Relaxed point defects in ZrSnO3 (R-3)

Each is one defect in a periodic cell, named by the atoms that it adds and removes. Nearby atoms may have rearranged, and its site needn't be the most stable one. Unless it was free, the lattice is the bulk crystal's, which may come from another functional.

One interstitial Ag atom (AgO36Sn12Zr12, charge +1), loosely relaxed in r2SCAN+rVV10:
61
Lattice="-2.7123 -7.8298 6.7609 -8.137 1.566 6.7609 -8.137 -1.566 -6.7609" pbc="T T T"
O -9.92 -1.531 -4.295
Zr -8.146 -1.562 -3.192
Zr -8.153 -4.7 -2.863
O -6.281 -1.506 -2.251
O -11.855 -1.53 -2.182
O -9.144 -6.275 -2.02
O -9.039 -3.085 -1.984
Sn -11.047 -3.168 -1.064
Sn -5.195 -3.024 -1.149
Sn -8.092 -1.535 1.036
Sn -11.016 -6.4 1.182
Sn -13.722 -1.639 1.233
Sn -2.623 -1.521 1.294
O -7.282 -6.329 2.099
O -9.979 -4.745 2.132
O -7.177 -3.207 2.092
O -10.009 -1.602 2.08
O -4.398 -4.661 2.218
O -12.683 -0.019 2.179
O -7.163 0.061 2.182
O -10.002 -7.96 2.306
O -12.756 -3.222 2.299
O -4.521 -1.549 2.262
O -12.794 -6.261 2.395
O -1.714 -3.118 2.532
O -15.489 -1.655 2.527
O -15.428 -4.616 2.554
Zr -8.134 -4.752 3.146
Zr -10.875 -3.171 3.172
Zr -5.416 -3.172 3.238
Zr -10.86 -0.022 3.174
Zr -8.15 -7.859 3.27
Zr -5.421 -0.004 3.344
Zr -13.573 -7.826 3.544
Zr -2.712 -4.713 3.474
Zr -13.58 -4.702 3.555
O -9.059 -3.203 4.234
O -6.338 -7.914 4.32
O -6.376 -4.703 4.293
O -11.619 -1.582 4.346
O -6.325 -1.62 4.343
O -9.066 -0.01 4.273
O -8.942 -6.258 4.356
O -3.618 -6.329 4.424
O -11.711 -4.62 4.459
O -3.726 -3.201 4.496
O -11.756 -7.813 4.595
O -14.445 -6.274 4.644
O -14.425 -3.15 4.728
Sn -8.191 -1.622 5.171
Sn -5.509 -6.301 5.469
Sn -10.709 -6.172 5.563
Sn -16.345 -6.445 5.707
Ag -8.189 -1.637 7.646
Sn -13.497 -4.673 7.818
Sn -8.054 -4.67 8.041
O -12.609 -6.316 8.881
O -7.172 -6.291 9.12
O -9.931 -4.642 9.072
Zr -10.847 -6.253 10.013
O -9.129 -6.364 11.221

One interstitial Ag atom (AgO36Sn12Zr12, charge -1), loosely relaxed in r2SCAN+rVV10:
61
Lattice="-2.7123 -7.8298 6.7609 -8.137 1.566 6.7609 -8.137 -1.566 -6.7609" pbc="T T T"
O -9.905 -1.575 -4.422
Zr -8.124 -1.553 -3.298
O -6.288 -1.507 -2.319
O -11.747 -1.477 -2.215
O -8.937 -3.105 -2.147
Sn -5.254 -3.172 -1.212
Sn -10.83 -3.051 -1.093
Sn -10.852 -6.353 1.091
Sn -13.694 -1.547 1.122
Sn -7.98 -1.491 1.135
Sn -2.701 -1.7 1.246
O -9.872 -4.691 2.084
O -12.672 -3.188 2.105
O -9.942 -1.513 2.091
O -9.926 -7.917 2.223
O -12.731 -6.287 2.164
O -7.23 -6.27 2.218
O -7.11 -3.159 2.24
O -12.634 0.051 2.17
O -15.411 -4.632 2.308
O -15.453 -1.586 2.334
O -7.182 0.076 2.349
O -4.534 -1.587 2.369
O -4.443 -4.68 2.497
O -1.807 -3.169 2.527
Zr -10.823 -3.128 3.097
Zr -8.102 -4.707 3.243
Zr -10.836 0.016 3.232
Zr -13.543 -7.837 3.316
Zr -8.131 -7.831 3.299
Zr -13.552 -4.704 3.276
Zr -16.252 -3.124 3.508
Zr -5.426 -3.121 3.502
Zr -5.398 0.002 3.456
Zr -2.701 -4.704 3.659
O -11.715 -4.654 4.244
O -11.687 -1.595 4.249
O -9.076 -3.148 4.25
O -6.345 -7.905 4.401
O -11.758 -7.81 4.437
O -14.35 -6.24 4.45
O -8.987 -6.238 4.385
O -6.413 -4.675 4.501
O -14.387 -3.188 4.472
O -6.296 -1.561 4.529
O -9.127 -0.01 4.473
O -3.591 -6.318 4.658
O -17.134 -4.644 4.668
O -3.663 -3.146 4.672
Sn -10.811 -6.122 5.522
Sn -16.121 -6.293 5.649
Sn -5.551 -6.338 5.618
Sn -8.3 -1.659 5.576
Ag -10.806 -3.122 6.764
Sn -13.366 -4.602 7.938
Sn -8.259 -4.64 7.977
O -12.538 -6.253 9.035
O -7.234 -6.315 9.089
O -9.972 -4.667 9.27
Zr -10.83 -6.279 10.279
O -9.037 -6.318 11.349

One interstitial Ag atom (AgO36Sn12Zr12, atomic moments summing to 0.6 μB), loosely relaxed in r2SCAN+rVV10:
61
Lattice="-2.7123 -7.8298 6.7609 -8.137 1.566 6.7609 -8.137 -1.566 -6.7609" pbc="T T T"
O -9.918 -1.557 -4.438
Zr -8.118 -1.567 -3.343
O -6.297 -1.529 -2.329
O -8.951 -3.118 -2.21
O -11.747 -1.486 -2.219
Sn -5.333 -3.141 -1.229
Sn -10.81 -3.074 -1.108
Sn -10.863 -6.324 1.109
Sn -13.639 -1.564 1.122
Sn -2.72 -1.621 1.242
Sn -8.01 -1.504 1.152
O -9.877 -4.693 2.146
O -9.921 -7.908 2.224
O -12.716 -6.276 2.217
O -7.222 -6.267 2.224
O -12.656 -3.191 2.16
O -9.937 -1.531 2.156
O -12.617 0.023 2.199
O -15.373 -4.658 2.307
O -7.145 -3.157 2.261
O -15.447 -1.583 2.283
O -7.175 0.076 2.336
O -4.443 -4.654 2.412
O -1.811 -3.183 2.423
O -4.551 -1.559 2.36
Zr -10.823 -3.134 3.154
Zr -8.119 -7.845 3.287
Zr -13.543 -4.701 3.338
Zr -8.105 -4.707 3.297
Zr -10.832 -0.003 3.298
Zr -13.546 -7.824 3.354
Zr -16.259 -3.128 3.432
Zr -5.422 -3.122 3.457
Zr -5.409 0.016 3.473
Zr -2.704 -4.694 3.606
O -11.715 -4.641 4.341
O -9.08 -3.175 4.342
O -11.672 -1.606 4.345
O -6.352 -7.903 4.422
O -11.747 -7.835 4.447
O -8.974 -6.268 4.398
O -14.357 -6.244 4.488
O -6.38 -4.674 4.491
O -14.427 -3.168 4.461
O -6.303 -1.564 4.532
O -9.089 0.01 4.475
O -3.593 -6.298 4.601
O -17.149 -4.638 4.605
O -3.654 -3.138 4.613
Sn -10.803 -6.199 5.518
Sn -16.17 -6.268 5.64
Sn -5.518 -6.323 5.611
Sn -8.228 -1.625 5.562
Ag -10.807 -3.115 6.769
Sn -8.188 -4.686 7.995
Sn -13.434 -4.637 7.951
O -12.577 -6.273 9.042
O -7.228 -6.299 9.095
O -9.992 -4.656 9.176
Zr -10.833 -6.26 10.22
O -9.051 -6.288 11.323

One interstitial Ag atom (AgO36Sn12Zr12, charge +1), loosely relaxed in HSE06:
61
Lattice="-2.7123 -7.8298 6.7609 -8.137 1.566 6.7609 -8.137 -1.566 -6.7609" pbc="T T T"
O -9.918 -1.526 -4.292
Zr -8.147 -1.566 -3.195
Zr -8.151 -4.695 -2.891
O -6.286 -1.501 -2.254
O -11.858 -1.527 -2.194
O -9.145 -6.264 -2.043
O -9.031 -3.09 -1.999
Sn -5.203 -3.03 -1.163
Sn -11.044 -3.169 -1.089
Sn -8.097 -1.533 1.048
Sn -11.006 -6.395 1.209
Sn -13.719 -1.633 1.254
Sn -2.631 -1.519 1.313
O -7.291 -6.328 2.116
O -9.971 -4.732 2.145
O -7.178 -3.208 2.098
O -10.017 -1.598 2.09
O -4.403 -4.659 2.226
O -12.677 -0.016 2.192
O -7.164 0.062 2.187
O -9.992 -7.964 2.319
O -12.744 -3.221 2.305
O -4.53 -1.548 2.27
O -12.794 -6.263 2.404
O -1.718 -3.129 2.529
O -15.491 -1.645 2.526
O -15.415 -4.616 2.552
Zr -8.129 -4.748 3.15
Zr -10.871 -3.168 3.179
Zr -5.421 -3.175 3.237
Zr -10.86 -0.024 3.185
Zr -8.145 -7.86 3.279
Zr -5.428 -0.005 3.345
Zr -13.567 -7.825 3.546
Zr -13.577 -4.701 3.549
Zr -2.714 -4.711 3.465
O -9.056 -3.199 4.231
O -6.339 -7.918 4.323
O -6.379 -4.693 4.293
O -11.618 -1.582 4.344
O -6.332 -1.622 4.334
O -9.065 -0.013 4.274
O -8.937 -6.256 4.352
O -3.607 -6.33 4.413
O -11.71 -4.616 4.453
O -3.733 -3.205 4.482
O -11.757 -7.823 4.589
O -14.435 -6.274 4.634
O -14.431 -3.159 4.712
Sn -8.191 -1.62 5.166
Sn -5.501 -6.296 5.449
Sn -10.713 -6.176 5.553
Sn -16.348 -6.439 5.674
Ag -8.201 -1.638 7.645
Sn -13.503 -4.679 7.841
Sn -8.054 -4.673 8.064
O -12.608 -6.325 8.894
O -7.169 -6.301 9.126
O -9.94 -4.65 9.08
Zr -10.848 -6.259 10.017
O -9.132 -6.369 11.211

One interstitial Ag atom (AgO36Sn12Zr12, atomic moments summing to 0.6 μB), relaxed in HSE06:
61
Lattice="-2.7123 -7.8298 6.7609 -8.137 1.566 6.7609 -8.137 -1.566 -6.7609" pbc="T T T"
O -9.915 -1.551 -4.437
Zr -8.122 -1.564 -3.345
O -6.303 -1.519 -2.332
O -8.943 -3.118 -2.222
O -11.75 -1.488 -2.233
Sn -5.332 -3.139 -1.245
Sn -10.81 -3.08 -1.132
Sn -10.86 -6.317 1.136
Sn -13.632 -1.557 1.147
Sn -8.018 -1.512 1.172
Sn -2.72 -1.625 1.261
O -9.918 -7.908 2.236
O -12.722 -6.275 2.232
O -7.233 -6.264 2.23
O -9.874 -4.682 2.159
O -12.651 -3.194 2.17
O -9.951 -1.531 2.164
O -12.612 0.039 2.209
O -15.368 -4.655 2.313
O -7.143 -3.167 2.268
O -15.446 -1.579 2.296
O -7.172 0.073 2.342
O -4.445 -4.653 2.422
O -1.803 -3.187 2.431
O -4.555 -1.559 2.362
Zr -10.824 -3.133 3.163
Zr -8.12 -7.839 3.29
Zr -13.544 -4.696 3.341
Zr -8.107 -4.708 3.302
Zr -10.832 -0.001 3.301
Zr -13.543 -7.828 3.356
Zr -16.257 -3.13 3.43
Zr -5.42 -3.12 3.451
Zr -5.409 0.01 3.468
Zr -2.703 -4.696 3.596
O -11.722 -4.639 4.334
O -9.079 -3.175 4.331
O -11.672 -1.6 4.331
O -6.355 -7.902 4.414
O -11.748 -7.838 4.448
O -8.967 -6.267 4.398
O -14.356 -6.247 4.476
O -6.383 -4.663 4.484
O -14.432 -3.17 4.458
O -6.299 -1.567 4.523
O -9.089 0.015 4.467
O -3.581 -6.299 4.589
O -17.153 -4.637 4.595
O -3.655 -3.149 4.6
Sn -10.8 -6.195 5.506
Sn -8.227 -1.623 5.545
Sn -16.176 -6.275 5.619
Sn -5.512 -6.317 5.584
Ag -10.811 -3.117 6.767
Sn -8.189 -4.684 8.01
Sn -13.438 -4.639 7.971
O -12.577 -6.28 9.047
O -7.222 -6.308 9.096
O -9.992 -4.663 9.187
Zr -10.834 -6.263 10.214
O -9.055 -6.303 11.311

One interstitial Ag atom (AgO36Sn12Zr12, charge -1), relaxed in HSE06:
61
Lattice="-2.7123 -7.8298 6.7609 -8.137 1.566 6.7609 -8.137 -1.566 -6.7609" pbc="T T T"
O -9.902 -1.569 -4.42
Zr -8.124 -1.55 -3.304
O -6.295 -1.495 -2.326
O -8.927 -3.103 -2.159
O -11.745 -1.485 -2.224
Sn -5.261 -3.174 -1.229
Sn -10.823 -3.064 -1.111
Sn -10.856 -6.338 1.116
Sn -13.685 -1.543 1.141
Sn -7.984 -1.497 1.159
Sn -2.706 -1.701 1.257
O -9.87 -4.677 2.101
O -12.669 -3.193 2.116
O -9.953 -1.513 2.104
O -9.926 -7.912 2.229
O -12.74 -6.288 2.177
O -7.24 -6.266 2.22
O -7.11 -3.168 2.247
O -12.628 0.065 2.174
O -15.404 -4.63 2.315
O -15.453 -1.583 2.338
O -4.539 -1.586 2.372
O -7.177 0.073 2.359
O -4.445 -4.678 2.505
O -1.8 -3.168 2.533
Zr -10.826 -3.125 3.111
Zr -8.102 -4.708 3.25
Zr -10.838 0.016 3.235
Zr -13.542 -7.841 3.321
Zr -8.131 -7.826 3.294
Zr -13.552 -4.703 3.284
Zr -16.25 -3.123 3.502
Zr -5.425 -3.121 3.496
Zr -5.397 -0.004 3.46
Zr -2.7 -4.704 3.646
O -11.721 -4.653 4.239
O -9.076 -3.15 4.242
O -11.692 -1.587 4.238
O -6.348 -7.9 4.391
O -11.76 -7.819 4.436
O -14.351 -6.244 4.443
O -8.98 -6.24 4.382
O -6.415 -4.664 4.495
O -14.395 -3.193 4.466
O -6.289 -1.567 4.525
O -9.128 -0.005 4.466
O -3.578 -6.318 4.647
O -17.139 -4.637 4.656
O -3.664 -3.156 4.657
Sn -10.807 -6.12 5.509
Sn -16.13 -6.295 5.626
Sn -5.544 -6.329 5.593
Sn -8.304 -1.661 5.566
Ag -10.815 -3.122 6.763
Sn -13.362 -4.601 7.948
Sn -8.257 -4.642 7.994
O -12.538 -6.26 9.042
O -7.228 -6.329 9.093
O -9.971 -4.673 9.28
Zr -10.828 -6.28 10.275
O -9.042 -6.332 11.343

One interstitial Zn atom (O36Sn12ZnZr12, charge +2), loosely relaxed in r2SCAN+rVV10:
61
Lattice="-2.7123 -7.8298 6.7609 -8.137 1.566 6.7609 -8.137 -1.566 -6.7609" pbc="T T T"
O -9.96 -1.554 -4.419
Zr -8.161 -1.572 -3.361
Zr -8.143 -4.699 -2.877
O -6.337 -1.591 -2.348
O -11.825 -1.499 -2.227
O -9.036 -3.084 -2.102
Sn -10.99 -3.123 -1.107
Sn -5.291 -3.05 -1.142
Sn -8.12 -1.555 1.11
Sn -10.916 -6.316 1.152
Sn -13.586 -1.578 1.191
Sn -2.747 -1.526 1.217
O -9.959 -7.943 2.249
O -7.283 -6.305 2.2
O -9.938 -4.697 2.222
O -4.437 -4.659 2.24
O -7.201 -3.187 2.219
O -9.99 -1.585 2.209
O -12.634 -0.004 2.222
O -12.782 -6.257 2.276
O -15.436 -4.521 2.323
O -12.684 -3.169 2.279
O -1.637 -3.189 2.322
O -15.548 -1.719 2.304
O -4.571 -1.557 2.277
O -7.204 0.027 2.269
Zr -8.147 -7.861 3.322
Zr -8.127 -4.746 3.272
Zr -10.858 -3.155 3.285
Zr -5.42 -3.179 3.307
Zr -10.86 -0.018 3.301
Zr -13.58 -7.826 3.424
Zr -13.572 -4.7 3.401
Zr -2.707 -4.719 3.401
Zr -5.437 -0.008 3.383
O -6.367 -7.913 4.422
O -8.98 -6.289 4.413
O -3.586 -6.282 4.444
O -11.772 -4.663 4.427
O -6.352 -4.688 4.402
O -9.053 -3.188 4.414
O -3.628 -3.155 4.429
O -11.648 -1.587 4.442
O -9.054 -0.005 4.437
O -11.771 -7.858 4.465
O -14.478 -6.248 4.475
O -6.311 -1.616 4.472
O -14.427 -3.174 4.637
O -17.25 -4.708 4.656
Sn -8.162 -1.607 5.317
Sn -5.462 -6.298 5.534
Sn -10.809 -6.244 5.549
Sn -16.281 -6.404 5.661
Zn -8.18 -1.599 7.834
Sn -13.533 -4.713 7.882
Sn -8.117 -4.754 7.966
O -12.624 -6.32 8.997
O -7.222 -6.326 9.055
O -9.944 -4.693 9.059
Zr -10.85 -6.259 10.09
O -9.106 -6.351 11.254

One interstitial Zn atom (O36Sn12ZnZr12, charge -2), loosely relaxed in r2SCAN+rVV10:
61
Lattice="-2.7123 -7.8298 6.7609 -8.137 1.566 6.7609 -8.137 -1.566 -6.7609" pbc="T T T"
O -9.992 -1.588 -4.577
Zr -8.187 -1.58 -3.453
O -11.959 -1.279 -2.412
O -9.164 -6.015 -2.319
O -8.957 -3.133 -2.337
O -6.461 -1.562 -2.249
Sn -5.633 -3.202 -1.153
Sn -10.312 -3.736 -0.826
Sn -11.673 -1.069 -0.282
Sn -2.809 -1.644 1.102
Sn -10.777 -6.245 1.201
Sn -8.265 -1.717 1.349
Zn -13.533 -1.577 1.531
O -12.787 -6.214 2.128
O -15.405 -4.641 2.136
O -1.868 -3.193 2.167
O -15.466 -1.525 2.205
O -9.885 -7.887 2.274
O -4.64 -1.653 2.263
O -7.338 0.009 2.271
O -7.327 -6.259 2.441
O -9.944 -4.696 2.434
O -4.597 -4.653 2.377
O -12.598 -3.188 2.36
O -12.586 0.028 2.482
O -7.307 -3.177 2.578
O -9.977 -1.607 2.578
Zr -13.625 -7.802 3.139
Zr -16.317 -3.13 3.243
Zr -5.461 -0.021 3.182
Zr -13.611 -4.679 3.266
Zr -8.151 -7.876 3.446
Zr -2.733 -4.673 3.42
Zr -10.9 -3.197 3.616
Zr -5.462 -3.151 3.576
Zr -8.236 -4.718 3.696
Zr -10.878 -0.042 3.661
O -11.883 -7.842 4.304
O -14.522 -6.287 4.291
O -14.566 -3.183 4.393
O -3.574 -6.241 4.507
O -11.948 -4.778 4.529
O -9.093 -6.397 4.622
O -3.633 -3.19 4.592
O -6.139 -1.473 4.553
O -6.41 -7.866 4.66
O -6.352 -4.685 4.679
O -11.816 -1.61 4.675
O -9.088 0.258 4.661
O -9.319 -3.502 4.8
Sn -11.023 -6.383 5.594
Sn -5.358 -6.298 5.691
Sn -16.021 -6.458 5.762
Sn -7.288 -0.425 5.969
Sn -8.267 -4.634 7.816
Sn -13.689 -4.703 8.07
O -7.318 -6.325 8.818
O -9.998 -4.701 9.08
O -12.75 -6.327 9.159
Zr -10.943 -6.248 10.115
O -9.196 -6.544 11.386

One interstitial Zn atom (O36Sn12ZnZr12, charge -1, atomic moments summing to 0.6 μB), loosely relaxed in r2SCAN+rVV10:
61
Lattice="-2.7123 -7.8298 6.7609 -8.137 1.566 6.7609 -8.137 -1.566 -6.7609" pbc="T T T"
O -10.003 -1.608 -4.485
Zr -8.202 -1.599 -3.35
O -8.959 -3.233 -2.288
O -11.996 -1.221 -2.344
O -6.462 -1.581 -2.198
Sn -5.613 -3.24 -1.131
Sn -10.386 -3.751 -0.836
Sn -11.649 -1.119 -0.237
Sn -2.79 -1.621 1.134
Sn -10.734 -6.261 1.264
Sn -8.257 -1.75 1.345
Zn -13.559 -1.53 1.555
O -12.715 -6.238 2.15
O -15.371 -4.64 2.096
O -1.845 -3.202 2.189
O -15.477 -1.529 2.248
O -7.312 -0.014 2.226
O -12.582 -3.171 2.334
O -4.608 -1.646 2.304
O -9.928 -7.905 2.354
O -9.919 -4.689 2.448
O -4.604 -4.642 2.382
O -7.361 -6.264 2.46
O -12.616 0.036 2.507
O -7.284 -3.175 2.606
O -9.983 -1.601 2.559
Zr -13.614 -7.792 3.191
Zr -13.576 -4.664 3.235
Zr -16.285 -3.146 3.207
Zr -5.453 -0.003 3.17
Zr -2.758 -4.705 3.339
Zr -8.164 -7.876 3.493
Zr -10.875 -3.186 3.622
Zr -5.461 -3.127 3.614
Zr -8.217 -4.714 3.729
Zr -10.896 -0.044 3.655
O -14.545 -6.253 4.283
O -11.899 -7.863 4.388
O -3.548 -6.264 4.448
O -17.219 -4.654 4.391
O -14.563 -3.213 4.388
O -11.94 -4.764 4.521
O -3.588 -3.237 4.58
O -6.135 -1.433 4.574
O -9.072 0.254 4.598
O -6.397 -7.861 4.67
O -9.089 -6.384 4.661
O -6.324 -4.684 4.696
O -11.811 -1.61 4.678
O -9.305 -3.481 4.812
Sn -16.269 -6.25 5.49
Sn -11.018 -6.346 5.625
Sn -5.308 -6.31 5.677
Sn -7.33 -0.334 5.93
Sn -8.228 -4.647 7.771
Sn -13.744 -4.686 8.058
O -7.283 -6.322 8.826
O -10.022 -4.708 8.984
O -12.797 -6.33 9.111
Zr -10.973 -6.268 9.994
O -9.227 -6.473 11.298

One interstitial Zn atom (O84Sn28ZnZr28), relaxed in r2SCAN+rVV10:
141
Lattice="10.8493 9.3958 0 -2.7123 14.0937 0 2.7123 7.8298 13.5218" pbc="T T T"
Sn 2.71 7.78 1.124
Sn -0.042 12.55 1.128
Sn 5.468 12.549 1.13
Sn -0.003 3.126 1.17
Sn 8.159 7.821 1.162
Sn 2.713 17.238 1.161
Sn 8.123 17.21 1.164
O 0.848 7.815 2.223
O 6.294 7.818 2.244
O 3.664 9.412 2.172
O 0.898 10.907 2.172
O 6.367 10.916 2.225
O 3.576 12.555 2.175
O 0.924 14.142 2.226
O 3.644 15.627 2.248
O 0.935 4.724 2.268
O 3.639 6.203 2.253
O 9.075 9.426 2.27
O 8.998 12.538 2.272
O 6.368 14.138 2.263
O -1.798 15.611 2.268
O 9.053 15.611 2.271
O 0.86 17.232 2.266
O 6.281 17.231 2.276
O 3.652 18.825 2.27
O 9.052 18.823 2.25
O 6.347 20.305 2.272
O 8.981 21.929 2.262
Zr 2.713 10.958 3.192
Zr 0.004 6.259 3.341
Zr 5.426 6.259 3.344
Zr 0.001 9.388 3.329
Zr 5.43 9.393 3.326
Zr 8.136 10.962 3.345
Zr 2.711 14.092 3.33
Zr -0.002 15.653 3.34
Zr 2.713 4.693 3.392
Zr 8.138 14.091 3.401
Zr 5.425 15.657 3.354
Zr 5.426 18.788 3.398
Zr 8.138 20.353 3.353
Zr 8.137 23.486 3.399
O 4.561 7.839 4.434
O 1.813 9.439 4.357
O 7.199 9.437 4.447
O 4.477 10.934 4.357
O 1.85 12.496 4.359
O 4.487 14.116 4.443
O 1.786 15.604 4.445
O 10.004 17.228 4.447
O 9.941 20.311 4.441
O 1.787 6.24 4.452
O 9.913 10.923 4.475
O 7.263 12.513 4.459
O -0.908 14.123 4.458
O 9.933 14.139 4.478
O 7.202 15.622 4.477
O -0.853 17.211 4.472
O 4.562 17.211 4.475
O 1.795 18.833 4.469
O 7.222 18.832 4.478
O 4.488 20.323 4.471
O 7.277 21.909 4.474
Sn 2.717 7.873 5.532
Sn 0.042 12.498 5.536
Sn 5.378 12.498 5.536
Sn 10.853 12.525 5.572
Sn 2.703 17.205 5.563
Sn 8.159 17.226 5.568
Sn 5.41 21.933 5.565
Zn 2.708 10.957 6.758
Sn 5.381 9.425 7.988
Sn 2.704 14.05 7.991
Sn 8.112 14.095 7.956
Sn 0.008 18.811 7.96
Sn 5.419 18.795 7.952
Sn 10.892 18.822 7.987
Sn 8.148 23.48 7.959
O 9.049 12.489 9.046
O 11.709 14.109 9.047
O 9.069 15.698 9.046
O 6.339 17.181 9.047
O 6.33 11.009 9.083
O 0.861 14.085 9.09
O 6.267 14.092 9.076
O 3.635 15.684 9.072
O 0.915 17.184 9.055
O 11.785 17.204 9.079
O 3.564 18.806 9.052
O 9.008 18.807 9.065
O 0.925 20.413 9.078
O 6.359 20.397 9.05
O 3.619 21.895 9.066
O 9.072 21.883 9.078
O 6.282 23.504 9.05
O 9.071 25.091 9.053
O 3.573 9.428 9.164
O 0.945 10.99 9.166
O 3.609 12.485 9.166
Zr 2.709 17.23 10.132
Zr 8.133 17.229 10.124
Zr 5.422 21.928 10.126
Zr 8.133 26.627 10.124
Zr 2.713 7.832 10.192
Zr 5.421 12.536 10.195
Zr 5.418 15.665 10.183
Zr 10.847 15.664 10.167
Zr 2.713 20.364 10.184
Zr 8.136 20.358 10.181
Zr 10.842 21.927 10.198
Zr 5.422 25.06 10.17
Zr 10.845 25.06 10.18
Zr 2.709 10.965 10.331
O 9.991 14.09 11.247
O 1.847 9.368 11.348
O 7.219 12.497 11.273
O 4.573 14.108 11.3
O 1.782 15.722 11.271
O 7.218 15.708 11.254
O 12.628 15.693 11.274
O 4.487 17.2 11.257
O 9.904 17.181 11.26
O 1.849 18.786 11.257
O 7.274 18.781 11.253
O 4.508 20.407 11.257
O 9.905 20.404 11.299
O 1.786 21.876 11.298
O 7.197 21.894 11.255
O 4.578 23.485 11.262
O 9.977 23.501 11.28
O 7.212 25.109 11.251
O 9.906 26.59 11.253
O 4.524 11.016 11.351
O 1.758 12.511 11.352
Sn 2.711 14.144 12.4
Sn 8.149 14.109 12.36
Sn 5.425 18.797 12.355
Sn 10.804 18.77 12.392
Sn 2.751 23.468 12.396
Sn 8.113 23.501 12.362
Sn 10.846 28.177 12.362

One interstitial Zn atom (O84Sn28ZnZr28, charge +1, atomic moments summing to 0.7 μB), relaxed in r2SCAN+rVV10:
141
Lattice="10.8493 9.3958 0 -2.7123 14.0937 0 2.7123 7.8298 13.5218" pbc="T T T"
Sn 0.006 3.118 1.14
Sn 2.721 7.814 1.132
Sn 8.168 7.81 1.148
Sn -0.01 12.504 1.148
Sn 2.726 17.202 1.143
Sn 5.437 12.521 1.176
Sn 8.136 17.228 1.152
O 0.946 4.729 2.231
O 3.648 6.195 2.225
O 0.866 7.832 2.227
O 6.3 7.808 2.231
O 3.66 9.42 2.205
O 9.087 9.414 2.24
O 0.916 10.899 2.232
O 8.999 12.524 2.218
O 0.93 14.115 2.24
O -1.786 15.597 2.233
O 3.647 15.593 2.228
O 9.077 15.617 2.237
O 0.86 17.215 2.234
O 6.291 17.225 2.249
O 3.662 18.804 2.234
O 9.062 18.818 2.246
O 6.361 20.304 2.248
O 9.002 21.906 2.248
O 6.334 10.95 2.32
O 3.626 12.517 2.318
O 6.346 14.082 2.323
Zr 5.433 6.233 3.318
Zr 0.026 6.262 3.324
Zr 5.434 9.353 3.348
Zr 2.704 10.922 3.321
Zr 8.172 10.947 3.333
Zr -0.004 15.652 3.327
Zr 5.426 15.668 3.342
Zr 2.721 4.682 3.355
Zr -0.006 9.381 3.355
Zr 2.697 14.089 3.359
Zr 8.175 14.097 3.358
Zr 5.435 18.787 3.367
Zr 8.143 20.345 3.351
Zr 8.153 23.469 3.362
O 1.805 6.226 4.439
O 4.574 7.782 4.432
O 1.777 9.404 4.437
O 7.222 9.428 4.446
O 9.954 10.907 4.444
O 1.861 12.5 4.444
O -0.909 14.119 4.447
O 9.966 14.138 4.441
O 1.77 15.622 4.444
O -0.862 17.211 4.444
O 9.997 17.204 4.443
O 1.802 18.807 4.442
O 4.498 20.314 4.444
O 4.407 10.748 4.514
O 7.47 12.516 4.524
O 4.434 14.248 4.523
O 7.217 15.612 4.453
O 4.567 17.228 4.452
O 7.221 18.821 4.461
O 9.927 20.307 4.453
O 7.281 21.907 4.455
Sn 5.437 12.502 5.234
Sn 2.736 7.829 5.536
Sn 0.015 12.515 5.543
Sn 10.847 12.524 5.542
Sn 2.715 17.202 5.543
Sn 8.152 17.211 5.547
Sn 5.421 21.916 5.544
Zn 5.406 12.577 7.829
Sn 0 18.797 7.926
Sn 5.42 18.779 7.938
Sn 10.851 18.809 7.929
Sn 8.12 23.498 7.927
Sn 5.418 9.397 7.979
Sn 2.699 14.123 7.978
Sn 8.137 14.115 7.979
O 0.978 11.025 9.038
O 0.86 14.117 9.04
O 11.695 14.108 9.026
O 9.064 15.7 9.038
O 0.923 17.183 9.035
O 11.774 17.203 9.033
O 3.572 18.789 9.048
O 8.987 18.799 9.034
O 0.929 20.409 9.031
O 6.345 20.403 9.035
O 3.616 21.887 9.033
O 9.056 21.889 9.03
O 6.233 23.54 9.031
O 9.05 25.1 9.035
O 3.599 9.429 9.08
O 6.276 11.165 9.122
O 3.793 12.486 9.142
O 9.019 12.519 9.075
O 3.638 15.667 9.096
O 6.328 17.135 9.05
O 6.189 13.979 9.15
Zr 2.709 7.831 10.13
Zr 10.856 15.677 10.141
Zr 2.694 17.236 10.146
Zr 8.132 17.236 10.125
Zr 2.706 20.351 10.148
Zr 8.131 20.364 10.148
Zr 5.418 21.933 10.113
Zr 10.842 21.932 10.116
Zr 10.829 25.068 10.147
Zr 8.135 26.636 10.125
Zr 2.708 10.965 10.182
Zr 5.413 15.672 10.203
Zr 5.42 25.071 10.175
Zr 5.416 12.536 10.654
O 1.846 9.399 11.238
O 1.789 12.521 11.232
O 10.015 14.107 11.249
O 7.224 15.684 11.242
O 12.637 15.713 11.233
O 9.903 17.185 11.241
O 1.842 18.793 11.241
O 7.264 18.79 11.228
O 4.491 20.431 11.243
O 9.931 20.405 11.221
O 7.196 21.908 11.219
O 4.524 23.5 11.215
O 9.996 23.486 11.239
O 7.205 25.107 11.232
O 9.903 26.596 11.233
O 1.754 15.732 11.265
O 4.485 17.201 11.256
O 1.767 21.864 11.254
O 4.458 10.951 11.434
O 7.269 12.487 11.435
O 4.529 14.156 11.444
Sn 10.835 18.794 12.344
Sn 8.136 23.497 12.341
Sn 10.835 28.196 12.349
Sn 2.56 14.142 12.434
Sn 8.243 14.192 12.43
Sn 5.418 18.822 12.351
Sn 2.74 23.355 12.426
